Relaxed structures from a DFT study of gaseous Al(SiMe3)Cl; name: chloro(trimethylsilyl)aluminium

They can include metastable forms and fragments. An ion may have rearranged or come apart. Learned potentials proposed many of the starting structures.

The neutral form of Al(SiMe3)Cl (1 Al, 3 C, 1 Cl, 9 H and 1 Si atoms, doublet), relaxed in ωB97X-D3(BJ):
15
pbc="F F F"
Al -0.08 -1.806 1.97
C -1.782 0.844 0.163
Si -0.154 -0.088 0.184
C 1.269 1.1 0.492
C 0.107 -0.975 -1.452
H -1.957 1.365 1.117
H -1.784 1.599 -0.641
H -2.631 0.163 -0.01
H 2.229 0.562 0.53
H 1.326 1.846 -0.319
H 1.146 1.644 1.442
H 0.157 -0.247 -2.279
H -0.714 -1.676 -1.67
H 1.049 -1.546 -1.442
Cl 1.818 -2.783 1.915

The cation of Al(SiMe3)Cl (1 Al, 3 C, 1 Cl, 9 H and 1 Si atoms, charge +1, singlet), relaxed in ωB97X-D3(BJ):
15
pbc="F F F"
Al 0.481 -1.236 3.289
C -1.549 1.067 -0.37
Si -0.152 -0.093 -0.073
C 1.271 0.645 0.866
C 0.342 -1.163 -1.485
H -1.859 1.584 0.55
H -1.233 1.83 -1.101
H -2.42 0.54 -0.789
H 2.047 -0.096 1.125
H 1.764 1.388 0.215
H 0.955 1.192 1.77
H 0.77 -0.531 -2.282
H -0.527 -1.692 -1.906
H 1.101 -1.905 -1.195
Cl -0.989 -1.531 1.387

The anion of Al(SiMe3)Cl (1 Al, 3 C, 1 Cl, 9 H and 1 Si atoms, charge -1, singlet), relaxed in ωB97X-D3(BJ):
15
pbc="F F F"
Al -0.173 -1.935 2.201
C -1.745 0.86 0.13
Si -0.171 -0.206 0.328
C 1.239 1.064 0.499
C 0.091 -0.981 -1.393
H -1.951 1.433 1.051
H -1.652 1.58 -0.704
H -2.628 0.227 -0.064
H 2.208 0.541 0.557
H 1.268 1.762 -0.358
H 1.128 1.662 1.421
H 0.159 -0.211 -2.183
H -0.737 -1.663 -1.654
H 1.022 -1.572 -1.399
Cl 1.94 -2.561 1.568
